Relaxed structures from a DFT study of interstitial F at the metastable form of the coincidence interface of Al-terminated θ-CuAl2(001) with N-terminated WC-type TaN(0001)

They can include metastable forms and reference structures, such as a clean host or a free molecule. Learned potentials proposed many of the starting structures, and made any amorphous part.

A periodic cell (Al70Cu35FN60Ta45), relaxed in r2SCAN with the first 48 atoms held:
211
Lattice="6.0007 6.0007 0 -12.0015 6.0007 0 1.5466 -1.2578 23.6513" pbc="T T T"
Al -7.892 7.924 0.047
Al -6.105 5.568 0.12
Cu -2.652 1.959 0.206
Cu -4.352 3.866 0.343
Cu -5.018 10.538 0.312
Cu 1.978 3.51 0.372
Ta -8.828 6.54 19.531
Ta 0.406 1.334 19.592
Ta -2.414 2.139 19.618
Ta -5.202 2.934 19.637
Ta 2.379 3.336 19.554
Ta -8.042 3.743 19.617
Ta -0.398 4.147 19.63
Ta 4.409 5.306 19.619
Ta -6.038 5.78 19.596
Ta 1.585 6.112 19.632
Ta -4.007 7.711 19.58
Ta -6.847 8.548 19.637
Ta -4.772 10.523 19.595
Ta -3.206 4.921 19.688
Ta -1.187 6.921 19.667
N 3.502 2.132 20.94
N -4.922 4.561 20.943
N -5.625 7.399 20.919
N 1.612 0.13 20.959
N -1.195 0.928 21.035
N -3.982 1.686 20.997
N 0.813 2.938 20.982
N -1.954 3.702 20.976
N 5.672 4.163 21.024
N 2.797 4.888 21.023
N -7.68 5.395 20.961
N 0.007 5.747 20.972
N -2.795 6.582 20.977
N -3.623 9.255 21.001
N -0.79 8.56 21.191
Al 0.096 -0.261 22.008
Al -0.747 2.615 22.022
Al -6.528 4.344 21.976
Al 3.145 6.457 22.017
Al -2.45 8.074 22.05
Al -5.279 8.895 21.996
Al 3.174 0.556 22.096
Al 2.391 3.307 22.133
Cu -4.434 6.116 22.146
Al 0.831 8.003 22.429
Cu -2.296 4.646 22.769
Al 0.194 5.395 22.819
Cu -0.267 2.601 0.239
Cu 0.567 7.705 0.595
Cu 4.328 4.394 0.678
Cu -1.978 4.687 0.661
Cu -8.523 5.148 0.69
Cu -5.393 7.983 0.734
Al -10.354 6.822 1.005
Al 2.286 5.929 1.362
Al -3.275 8.924 1.65
Al -1.068 0.695 1.736
Al -3.923 6.042 1.704
Al -1.311 6.94 2.034
Al 0.13 4.29 2.112
Al -5.955 3.797 2.23
Al -3.099 2.729 2.324
Al -7.183 6.727 2.291
Al -8.896 8.739 2.394
Al -5.987 9.882 2.405
Cu 0.788 1.94 2.987
Cu -8.122 4.609 3.107
Cu -2.153 4.849 3.12
Cu 0.837 7.57 3.12
Cu 3.889 4.869 3.161
Cu -5.102 7.702 3.182
Al -9.264 6.708 4.204
Al -1.196 2.744 4.346
Al 5.896 5.787 4.36
Al -3.104 6.818 4.385
Al 2.888 6.784 4.406
Al -1.198 8.667 4.441
Al -4.169 9.795 4.386
Al -4.249 3.784 4.46
Al 1.743 3.882 4.497
Al -6.098 5.654 4.475
Al -0.148 5.714 4.529
Al -7.265 8.646 4.514
Cu 0.801 1.766 5.522
Cu -8.22 4.786 5.512
Cu -2.187 4.765 5.522
Cu 3.856 4.761 5.607
Cu 0.832 7.707 5.62
Cu -5.153 7.799 5.555
Al -3.072 2.751 6.646
Al -1.204 0.815 6.691
Al 2.843 2.646 6.666
Al -6.235 3.829 6.709
Al -4.222 5.742 6.659
Al -10.268 5.829 6.651
Al -7.227 6.812 6.747
Al -0.164 3.661 6.809
Al -1.287 6.774 6.797
Al -3.175 8.768 6.8
Al -6.259 9.79 6.811
Al 1.918 5.575 6.851
Cu -2.126 4.7 7.986
Cu -8.393 4.83 7.956
Cu -5.19 7.779 7.976
Al 0.916 7.724 8.093
Cu -4.418 4.069 8.458
Cu -2.236 1.937 8.89
Cu -1.112 9.017 8.926
Al -5.011 10.722 8.942
Al 0.31 1.478 8.983
Al 4.266 5.359 8.988
Al -6.244 5.719 9.034
Al -8.924 6.922 9
Al 2.223 3.502 9.08
Al -3.364 6.489 9.087
Cu -7.056 8.793 9.188
Cu -0.275 3.958 9.326
Cu -0.866 6.526 9.32
Cu 1.807 5.945 9.354
Cu -3.472 8.969 9.361
F -5.005 2.99 10.491
Al -9.202 4.899 11.195
Al 5.945 5.792 11.24
Al -7.239 6.957 11.229
Al 0.545 7.345 11.248
Al -2.255 7.999 11.196
Al -5.208 8.947 11.203
Al 1.947 1.748 11.274
Al -0.891 2.594 11.267
Al 3.988 3.743 11.257
Al -6.273 4.104 11.289
Al 1.17 4.558 11.315
Al -1.557 5.255 11.281
Al 3.149 6.583 11.292
Al -4.404 6.069 11.373
N -1.216 0.945 12.333
N 3.589 2.128 12.332
N -7.623 5.32 12.289
N -10.413 6.123 12.317
N -5.604 7.352 12.274
N -0.779 8.52 12.331
N -6.398 10.142 12.317
N 0.8 2.924 12.368
N -1.95 3.751 12.408
N 2.814 4.909 12.368
N 0.016 5.729 12.405
N -2.775 6.524 12.364
N -3.606 9.334 12.359
N -4.866 4.609 12.459
N 2.001 7.644 12.461
Ta 0.386 1.333 13.813
Ta -2.422 2.148 13.795
Ta -5.184 2.934 13.796
Ta 2.4 3.324 13.822
Ta -8.009 3.729 13.795
Ta -0.399 4.13 13.842
Ta -3.204 4.919 13.798
Ta 4.396 5.335 13.816
Ta -6.022 5.747 13.816
Ta -8.815 6.528 13.792
Ta -1.193 6.932 13.83
Ta -3.998 7.742 13.803
Ta -6.804 8.537 13.795
Ta -4.807 10.534 13.796
Ta 1.604 6.117 13.855
N 1.588 0.129 15.235
N 3.596 2.131 15.234
N 5.595 4.133 15.239
N -4.811 4.541 15.25
N -7.618 5.329 15.239
N -5.607 7.345 15.242
N -3.606 9.335 15.237
N -1.214 0.937 15.25
N -4.007 1.736 15.262
N 0.792 2.928 15.256
N -2.013 3.738 15.26
N 2.803 4.929 15.262
N -0.013 5.74 15.282
N -2.806 6.533 15.255
N -0.803 8.538 15.252
Ta 0.389 1.329 16.699
Ta -2.408 2.134 16.716
Ta -5.207 2.935 16.721
Ta 2.395 3.332 16.697
Ta -8.001 3.726 16.703
Ta -0.41 4.134 16.725
Ta -3.208 4.933 16.728
Ta 4.398 5.333 16.71
Ta -6.006 5.733 16.704
Ta 1.595 6.135 16.729
Ta -8.808 6.528 16.68
Ta -1.204 6.934 16.731
Ta -4.003 7.726 16.702
Ta -6.804 8.533 16.7
Ta -4.805 10.528 16.696
N 1.581 0.133 18.11
N -1.21 0.931 18.134
N 3.589 2.139 18.107
N 0.786 2.93 18.122
N 5.594 4.133 18.137
N 2.801 4.938 18.136
N -7.615 5.333 18.119
N -5.624 7.348 18.121
N -3.605 9.33 18.124
N -4.013 1.741 18.157
N -2.017 3.738 18.163
N -4.812 4.538 18.16
N -0.011 5.741 18.16
N -2.8 6.519 18.161
N -0.807 8.54 18.157

A periodic cell (Al70Cu35FN60Ta45), relaxed in r2SCAN with the first 48 atoms held:
211
Lattice="6.0007 6.0007 0 -12.0015 6.0007 0 1.5466 -1.2578 23.6513" pbc="T T T"
Al -7.892 7.924 0.047
Al -6.105 5.568 0.12
Cu -2.652 1.959 0.206
Cu -4.352 3.866 0.343
Cu -5.018 10.538 0.312
Cu 1.978 3.51 0.372
Ta -8.828 6.54 19.531
Ta 0.406 1.334 19.592
Ta -2.414 2.139 19.618
Ta -5.202 2.934 19.637
Ta 2.379 3.336 19.554
Ta -8.042 3.743 19.617
Ta -0.398 4.147 19.63
Ta 4.409 5.306 19.619
Ta -6.038 5.78 19.596
Ta 1.585 6.112 19.632
Ta -4.007 7.711 19.58
Ta -6.847 8.548 19.637
Ta -4.772 10.523 19.595
Ta -3.206 4.921 19.688
Ta -1.187 6.921 19.667
N 3.502 2.132 20.94
N -4.922 4.561 20.943
N -5.625 7.399 20.919
N 1.612 0.13 20.959
N -1.195 0.928 21.035
N -3.982 1.686 20.997
N 0.813 2.938 20.982
N -1.954 3.702 20.976
N 5.672 4.163 21.024
N 2.797 4.888 21.023
N -7.68 5.395 20.961
N 0.007 5.747 20.972
N -2.795 6.582 20.977
N -3.623 9.255 21.001
N -0.79 8.56 21.191
Al 0.096 -0.261 22.008
Al -0.747 2.615 22.022
Al -6.528 4.344 21.976
Al 3.145 6.457 22.017
Al -2.45 8.074 22.05
Al -5.279 8.895 21.996
Al 3.174 0.556 22.096
Al 2.391 3.307 22.133
Cu -4.434 6.116 22.146
Al 0.831 8.003 22.429
Cu -2.296 4.646 22.769
Al 0.194 5.395 22.819
Cu -0.27 2.603 0.24
Cu 0.591 7.699 0.606
Cu 4.336 4.404 0.687
Cu -1.975 4.702 0.658
Cu -8.522 5.184 0.7
Cu -5.39 7.996 0.73
Al -10.362 6.837 1.005
Al 2.308 5.931 1.406
Al -3.91 6.062 1.695
Al -3.272 8.958 1.651
Al -1.059 0.71 1.762
Al -1.299 6.991 2.042
Al 0.147 4.332 2.08
Al -5.926 3.829 2.244
Al -3.072 2.767 2.321
Al -7.155 6.751 2.295
Al -8.875 8.772 2.39
Al -5.969 9.909 2.414
Cu 0.813 1.978 2.991
Cu -8.088 4.635 3.112
Cu -2.122 4.888 3.116
Cu 0.86 7.628 3.139
Cu 3.92 4.886 3.211
Cu -5.074 7.724 3.174
Al -9.229 6.732 4.205
Al -1.153 2.804 4.345
Al 5.939 5.818 4.378
Al -3.078 6.845 4.395
Al 2.923 6.837 4.404
Al -4.133 9.826 4.375
Al -4.213 3.831 4.467
Al 1.796 3.925 4.489
Al -6.069 5.684 4.495
Al -0.117 5.762 4.52
Al -7.244 8.676 4.518
Al -1.169 8.703 4.471
Cu 0.865 1.814 5.522
Cu -8.181 4.825 5.52
Cu -2.15 4.814 5.522
Cu -5.117 7.802 5.547
Cu 3.898 4.837 5.692
Cu 0.862 7.775 5.655
Al -1.173 1.004 6.637
Al 2.908 2.677 6.685
Al -3.088 2.854 6.683
Al -4.194 5.732 6.693
Al 1.766 5.67 6.735
Al -10.198 5.868 6.681
Al -3.123 8.793 6.74
Al -6.1 9.79 6.723
Al -0.144 3.706 6.814
Al -6.186 3.843 6.768
Al -7.164 6.849 6.79
Al -1.216 6.806 6.812
Cu -8.259 4.803 7.954
Cu -2.111 4.754 7.992
Cu -5.086 7.834 7.988
Al 3.988 5.078 8.235
Al 1.006 7.809 8.232
Cu -4.35 4.089 8.713
Cu -2.291 1.988 8.925
Al -4.933 10.619 8.936
Al 0.292 1.416 8.98
Al -8.906 6.845 9.028
Al 2.162 3.384 9.127
Al -6.163 5.783 9.093
Al -3.346 6.504 9.114
Cu -7.077 8.706 9.132
Cu -6.736 3.228 9.207
Cu -0.277 3.971 9.326
Cu 1.747 5.857 9.294
Cu -0.881 6.604 9.314
Cu -3.219 8.959 9.285
F 4.422 5.351 10.386
Al -0.904 2.578 11.247
Al -9.193 4.894 11.185
Al 3.102 6.655 11.249
Al -7.218 6.947 11.23
Al -2.274 8.016 11.233
Al -5.2 8.941 11.16
Al 0.029 -0.206 11.283
Al 1.958 1.731 11.287
Al 3.973 3.677 11.269
Al -6.338 4.138 11.343
Al 1.176 4.536 11.317
Al -1.575 5.234 11.255
Al 0.462 7.295 11.258
Al -4.424 6.053 11.366
N -1.219 0.943 12.327
N -7.63 5.319 12.311
N -10.395 6.121 12.347
N -5.6 7.358 12.291
N -8.409 8.108 12.349
N -3.605 9.324 12.341
N -6.397 10.134 12.305
N 0.797 2.912 12.369
N -1.952 3.744 12.407
N -4.864 4.576 12.427
N 2.806 4.909 12.355
N 0.003 5.715 12.395
N -2.785 6.51 12.361
N 1.961 7.674 12.407
N -0.784 8.506 12.358
Ta 0.381 1.333 13.818
Ta -2.428 2.146 13.781
Ta -5.191 2.927 13.793
Ta 2.396 3.323 13.822
Ta -0.403 4.124 13.838
Ta -3.207 4.91 13.792
Ta 4.388 5.335 13.798
Ta -6.021 5.74 13.818
Ta 1.596 6.118 13.835
Ta -8.812 6.521 13.804
Ta -1.201 6.919 13.835
Ta -4.002 7.734 13.802
Ta -6.801 8.535 13.798
Ta -2.012 9.722 13.806
Ta -4.809 10.526 13.798
N 1.586 0.126 15.237
N -1.22 0.934 15.243
N 3.596 2.129 15.236
N 5.592 4.133 15.236
N -4.813 4.534 15.246
N -7.617 5.324 15.243
N -5.608 7.34 15.242
N -3.61 9.329 15.239
N -4.013 1.734 15.252
N 0.789 2.926 15.256
N -2.016 3.732 15.254
N 2.799 4.93 15.252
N -0.014 5.735 15.277
N -2.811 6.525 15.256
N -0.806 8.532 15.255
Ta 0.386 1.327 16.698
Ta -2.411 2.131 16.711
Ta -5.209 2.931 16.72
Ta 2.393 3.331 16.696
Ta -8.003 3.722 16.707
Ta -0.412 4.131 16.723
Ta -3.209 4.928 16.726
Ta 4.395 5.332 16.705
Ta -6.007 5.729 16.705
Ta 1.593 6.133 16.723
Ta -8.809 6.526 16.683
Ta -1.206 6.929 16.732
Ta -4.004 7.723 16.703
Ta -6.806 8.532 16.7
Ta -4.808 10.526 16.696
N 1.579 0.132 18.11
N -1.212 0.929 18.132
N 3.588 2.139 18.107
N 0.785 2.929 18.121
N 5.593 4.133 18.135
N 2.8 4.937 18.133
N -7.615 5.332 18.12
N -5.625 7.346 18.12
N -3.606 9.329 18.125
N -4.013 1.738 18.154
N -2.018 3.735 18.16
N -4.813 4.536 18.16
N -0.011 5.739 18.158
N -2.801 6.516 18.16
N -0.808 8.537 18.157

A periodic cell (Al70Cu35FN60Ta45), relaxed in r2SCAN with the first 48 atoms held:
211
Lattice="6.0007 6.0007 0 -12.0015 6.0007 0 1.5466 -1.2578 23.6513" pbc="T T T"
Al -7.892 7.924 0.047
Al -6.105 5.568 0.12
Cu -2.652 1.959 0.206
Cu -4.352 3.866 0.343
Cu -5.018 10.538 0.312
Cu 1.978 3.51 0.372
Ta -8.828 6.54 19.531
Ta 0.406 1.334 19.592
Ta -2.414 2.139 19.618
Ta -5.202 2.934 19.637
Ta 2.379 3.336 19.554
Ta -8.042 3.743 19.617
Ta -0.398 4.147 19.63
Ta 4.409 5.306 19.619
Ta -6.038 5.78 19.596
Ta 1.585 6.112 19.632
Ta -4.007 7.711 19.58
Ta -6.847 8.548 19.637
Ta -4.772 10.523 19.595
Ta -3.206 4.921 19.688
Ta -1.187 6.921 19.667
N 3.502 2.132 20.94
N -4.922 4.561 20.943
N -5.625 7.399 20.919
N 1.612 0.13 20.959
N -1.195 0.928 21.035
N -3.982 1.686 20.997
N 0.813 2.938 20.982
N -1.954 3.702 20.976
N 5.672 4.163 21.024
N 2.797 4.888 21.023
N -7.68 5.395 20.961
N 0.007 5.747 20.972
N -2.795 6.582 20.977
N -3.623 9.255 21.001
N -0.79 8.56 21.191
Al 0.096 -0.261 22.008
Al -0.747 2.615 22.022
Al -6.528 4.344 21.976
Al 3.145 6.457 22.017
Al -2.45 8.074 22.05
Al -5.279 8.895 21.996
Al 3.174 0.556 22.096
Al 2.391 3.307 22.133
Cu -4.434 6.116 22.146
Al 0.831 8.003 22.429
Cu -2.296 4.646 22.769
Al 0.194 5.395 22.819
Cu -0.266 2.607 0.233
Cu 0.57 7.707 0.596
Cu 4.331 4.397 0.671
Cu -1.978 4.694 0.657
Cu -8.518 5.151 0.694
Cu -5.385 7.981 0.725
Al -10.349 6.824 1.002
Al 2.29 5.936 1.372
Al -1.061 0.706 1.728
Al -3.926 6.037 1.711
Al -3.275 8.933 1.652
Al -1.309 6.953 2.032
Al 0.139 4.3 2.105
Al -5.956 3.807 2.227
Al -3.093 2.749 2.318
Al -7.17 6.735 2.288
Al -8.884 8.748 2.391
Al -5.989 9.867 2.394
Cu 0.803 1.958 2.979
Cu -8.109 4.621 3.11
Cu -2.13 4.861 3.117
Cu 3.905 4.883 3.14
Cu 0.837 7.598 3.12
Cu -5.09 7.707 3.176
Al -9.246 6.721 4.205
Al -1.178 2.76 4.34
Al 5.934 5.806 4.312
Al -4.24 3.813 4.445
Al -3.097 6.826 4.382
Al 2.892 6.797 4.378
Al -4.158 9.813 4.371
Al 1.764 3.903 4.494
Al -6.087 5.676 4.483
Al -0.112 5.735 4.529
Al -7.246 8.64 4.511
Al -1.191 8.681 4.456
Cu 0.836 1.79 5.522
Cu -8.203 4.808 5.512
Cu -2.152 4.796 5.518
Cu 3.886 4.766 5.571
Cu 0.84 7.743 5.633
Cu -5.134 7.809 5.554
Al -1.149 0.802 6.6
Al -3.088 2.824 6.609
Al 2.889 2.671 6.657
Al -6.219 3.833 6.736
Al -4.21 5.736 6.662
Al -10.227 5.842 6.671
Al -3.145 8.789 6.743
Al -0.122 3.707 6.807
Al 1.985 5.656 6.846
Al -7.186 6.836 6.771
Al -1.233 6.788 6.8
Al -6.218 9.811 6.79
Cu -2.109 4.734 7.98
Cu -8.288 4.811 7.957
Cu -5.122 7.839 7.986
Al 0.923 7.77 8.186
Cu -2.569 1.391 8.42
Cu -4.424 4.094 8.572
Al 0.314 1.496 8.931
Al -4.919 10.63 8.95
Al 4.35 5.205 8.979
Al -8.927 6.875 9.018
Al 2.278 3.436 9.095
Al -6.183 5.786 9.093
Al -3.385 6.471 9.102
Cu -6.76 3.244 9.204
Cu -7.055 8.738 9.187
Cu -0.164 4.053 9.305
Cu -0.929 6.602 9.319
Cu -3.243 8.937 9.282
Cu 1.741 5.846 9.359
F -2.417 2.188 10.392
Al -9.213 4.908 11.186
Al 5.944 5.789 11.214
Al -7.22 6.959 11.23
Al -2.257 8.008 11.221
Al -5.189 8.943 11.175
Al 1.957 1.736 11.278
Al -0.869 2.621 11.284
Al 3.999 3.737 11.273
Al -6.343 4.139 11.346
Al 1.185 4.538 11.338
Al -1.562 5.253 11.271
Al 3.121 6.608 11.293
Al 0.473 7.283 11.258
Al -4.422 6.058 11.375
N 1.581 0.123 12.319
N -1.218 0.942 12.33
N -7.634 5.324 12.305
N -5.599 7.359 12.296
N -8.408 8.126 12.334
N -3.603 9.329 12.343
N -6.395 10.14 12.318
N 0.807 2.919 12.374
N -1.935 3.765 12.438
N -4.862 4.576 12.426
N 2.814 4.909 12.372
N 0.009 5.718 12.411
N -2.783 6.516 12.365
N 1.961 7.66 12.433
N -0.781 8.506 12.36
Ta 0.383 1.33 13.812
Ta -2.426 2.15 13.788
Ta -5.189 2.928 13.796
Ta 2.402 3.323 13.828
Ta -8.014 3.726 13.803
Ta -3.204 4.914 13.798
Ta 4.395 5.338 13.812
Ta -6.021 5.742 13.817
Ta -8.815 6.526 13.794
Ta -1.2 6.925 13.842
Ta -4.001 7.738 13.803
Ta -6.801 8.537 13.797
Ta -4.809 10.533 13.793
Ta -0.398 4.13 13.855
Ta 1.597 6.122 13.852
N 1.587 0.128 15.233
N -1.216 0.937 15.248
N 3.597 2.13 15.236
N 5.594 4.134 15.238
N -4.813 4.537 15.248
N -7.618 5.328 15.24
N -5.608 7.342 15.242
N -3.609 9.333 15.239
N -4.012 1.737 15.26
N 0.793 2.925 15.26
N -2.014 3.736 15.262
N 2.802 4.931 15.261
N -0.013 5.74 15.287
N -2.811 6.529 15.259
N -0.805 8.536 15.258
Ta 0.388 1.328 16.699
Ta -2.41 2.133 16.715
Ta -5.209 2.933 16.721
Ta 2.395 3.331 16.699
Ta -8.003 3.725 16.706
Ta -0.411 4.132 16.729
Ta -3.209 4.931 16.729
Ta 4.397 5.332 16.709
Ta -6.007 5.731 16.704
Ta 1.594 6.135 16.729
Ta -8.809 6.527 16.681
Ta -1.206 6.932 16.735
Ta -4.004 7.725 16.703
Ta -6.805 8.533 16.7
Ta -4.807 10.527 16.695
N 1.58 0.132 18.11
N -1.211 0.93 18.134
N 3.589 2.139 18.107
N 0.786 2.929 18.123
N 5.594 4.133 18.136
N 2.801 4.938 18.135
N -7.615 5.333 18.12
N -5.625 7.347 18.121
N -3.606 9.33 18.125
N -4.013 1.74 18.157
N -2.018 3.737 18.163
N -4.813 4.537 18.161
N -0.011 5.741 18.161
N -2.801 6.518 18.162
N -0.808 8.539 18.159

A slab (Al70Cu35FN60Ta45), relaxed in r2SCAN with the first 48 atoms held:
211
Lattice="6.0007 6.0007 0 -12.0015 6.0007 0 0 0 35.68" pbc="T T F"
Ta 0.406 1.334 13.439
Ta 2.379 3.336 13.401
Ta -6.038 5.78 13.444
Ta -8.828 6.54 13.379
Ta -4.007 7.711 13.428
Ta -4.772 10.523 13.443
Ta -2.414 2.139 13.466
Ta -5.202 2.934 13.484
Ta -0.398 4.147 13.478
Ta -3.206 4.921 13.535
Ta 4.409 5.306 13.467
Ta 1.585 6.112 13.48
Ta -1.187 6.921 13.515
Ta -6.847 8.548 13.485
Ta -2.041 9.744 13.464
N 0.813 2.938 14.83
N -1.954 3.702 14.824
N -4.922 4.561 14.791
N -7.68 5.395 14.809
N 0.007 5.747 14.82
N -10.389 6.131 14.807
N -2.795 6.582 14.825
N -5.625 7.399 14.766
N 2.019 7.687 14.844
N -8.499 8.133 14.788
N -3.623 9.255 14.849
N -1.195 0.928 14.883
N 2.797 4.888 14.87
N -6.329 10.164 14.871
N -0.79 8.56 15.039
Al -6.528 4.344 15.823
Al -5.279 8.895 15.844
Al -0.747 2.615 15.869
Al 3.145 6.457 15.865
Al -8.827 6.557 15.943
Al -2.45 8.074 15.897
Al -5.905 11.74 15.856
Al 2.391 3.307 15.981
Cu -4.434 6.116 15.994
Al 0.831 8.003 16.276
Cu -2.296 4.646 16.617
Al 0.194 5.395 16.667
Al -6.345 6.666 17.546
Al -4.558 4.31 17.619
Cu -1.106 0.701 17.705
Cu -2.805 2.608 17.842
Cu -3.472 9.281 17.811
Cu -8.476 8.254 17.87
F 2.348 3.387 3.674
Ta 2.342 3.385 5.542
N 0.688 2.992 6.362
N 2.731 5.033 6.372
N -8.463 8.19 6.392
N -7.739 5.421 6.548
N -0.023 5.747 6.547
N -10.481 6.261 6.482
N -3.706 9.431 6.524
N -6.54 10.205 6.489
N -1.201 0.921 6.589
N -2.034 3.796 6.584
N -4.889 4.613 6.572
N -2.874 6.596 6.561
N -5.699 7.462 6.55
N 1.927 7.757 6.583
N -0.872 8.595 6.559
Ta -4.889 10.613 7.464
Ta 0.379 1.461 7.601
Ta -2.418 2.14 7.634
Ta -5.212 2.941 7.622
Ta -0.395 4.111 7.639
Ta -3.216 4.934 7.627
Ta 4.263 5.344 7.612
Ta -6.047 5.77 7.593
Ta 1.613 6.12 7.643
Ta -8.833 6.624 7.59
Ta -1.195 6.918 7.605
Ta -4.024 7.753 7.594
Ta -6.897 8.556 7.602
Ta -2.028 9.747 7.594
N -7.591 5.31 9.148
N -10.412 6.139 9.094
N -3.582 9.306 9.146
N -6.42 10.132 9.104
N -1.229 0.947 9.168
N 0.688 2.938 9.165
N -2.024 3.74 9.185
N -4.798 4.523 9.179
N 2.788 5.037 9.173
N -0.014 5.741 9.158
N -2.798 6.521 9.173
N -5.592 7.318 9.151
N 1.984 7.746 9.185
N -8.343 8.069 9.154
N -0.799 8.523 9.17
Ta 2.388 3.335 10.429
Ta 0.381 1.336 10.545
Ta -8.803 6.524 10.528
Ta -4.807 10.526 10.523
Ta -2.415 2.138 10.595
Ta -5.209 2.932 10.593
Ta -0.415 4.132 10.58
Ta -3.208 4.93 10.601
Ta 4.388 5.339 10.559
Ta -6.001 5.725 10.566
Ta 1.594 6.139 10.583
Ta -1.206 6.931 10.592
Ta -4.001 7.723 10.56
Ta -6.804 8.526 10.55
Ta -2.001 9.722 10.563
N -1.212 0.931 12.001
N 0.794 2.933 11.964
N -2.017 3.741 12.036
N -4.814 4.538 12.034
N 2.797 4.931 11.979
N -7.615 5.331 11.986
N -0.013 5.742 12.031
N -10.423 6.129 11.967
N -2.798 6.521 12.031
N -5.625 7.348 11.988
N 1.984 7.74 12.03
N -8.418 8.144 11.95
N -0.812 8.538 12.029
N -3.61 9.333 11.984
N -6.404 10.135 11.996
Cu 1.276 1.339 17.735
Cu 2.105 6.454 18.078
Cu -0.454 3.459 18.158
Cu -6.969 3.88 18.226
Cu -6.095 9.126 18.196
Cu -3.838 6.739 18.253
Al -8.808 5.569 18.484
Al 3.848 4.681 18.871
Al -2.4 4.799 19.235
Al -1.742 7.69 19.267
Al -5.519 11.461 19.275
Al 1.665 3.086 19.542
Al 0.227 5.725 19.532
Al -4.471 2.593 19.733
Al -1.545 1.534 19.801
Al -5.598 5.459 19.823
Al -7.307 7.472 19.9
Al -4.385 8.648 19.939
Cu -9.631 6.733 20.462
Cu -0.606 3.634 20.617
Cu 2.386 6.402 20.571
Cu -6.601 3.4 20.718
Cu -6.535 9.615 20.677
Cu -3.543 6.454 20.754
Al 0.372 1.52 21.792
Al -7.627 5.463 21.825
Al 4.465 5.576 21.824
Al -2.706 2.575 21.944
Al 1.377 4.547 21.943
Al -1.541 5.601 21.95
Al -8.693 8.698 21.904
Al -4.511 10.525 21.89
Al -5.617 7.409 22.028
Al 0.366 7.444 21.978
Al -2.613 8.522 22.011
Al -4.564 4.418 22.063
Cu -0.624 3.529 23.011
Cu -9.592 6.529 22.971
Cu 2.407 6.517 23.075
Cu -6.629 3.473 23.179
Cu -3.568 6.491 23.206
Cu -6.586 9.548 23.158
Al -7.541 7.383 24.002
Al 1.422 2.498 24.126
Al 3.305 4.472 24.097
Al -5.643 11.695 24.072
Al -1.612 1.541 24.178
Al -2.676 4.378 24.225
Al -8.727 4.519 24.284
Al 0.438 5.511 24.338
Al -4.59 8.565 24.311
Al -4.607 2.421 24.394
Al -5.638 5.487 24.376
Al -1.628 7.467 24.46
Cu -0.538 3.501 25.431
Cu -6.609 3.439 25.624
Cu -3.781 6.62 25.716
Al -6.679 9.816 25.835
Al 2.589 6.361 26.002
Cu 1.866 4.01 26.1
Cu 5.113 6.294 26.194
Cu -6.279 7.336 26.172
Cu -2.673 2.727 26.273
Cu 0.19 7.119 26.327
Al -8.693 7.94 26.326
Cu 0.929 1.828 26.532
Al -10.405 5.411 26.549
Al -1.726 5.393 26.516
Al -7.693 5.33 26.638
Al -4.456 4.409 26.653
Cu -2.065 7.896 27.129
Al -4.444 8.64 27.163
Al -0.159 3.65 27.929
Al -6.264 3.277 28.203
Al 4.067 5.202 28.185
Cu 1.59 5.397 28.227
Al 1.939 7.776 28.318
Al -3.399 6.327 28.525
Al -6.997 8.561 28.453
Al 0.078 0.967 28.627
Al 2.335 3.083 28.586
Al -6.037 6.098 28.604
Al -2.6 3.825 28.764
Al -0.596 6.412 28.78
Al -9.03 6.516 28.785
Al -2.676 9.838 28.866
Al -5.184 10.49 29.077
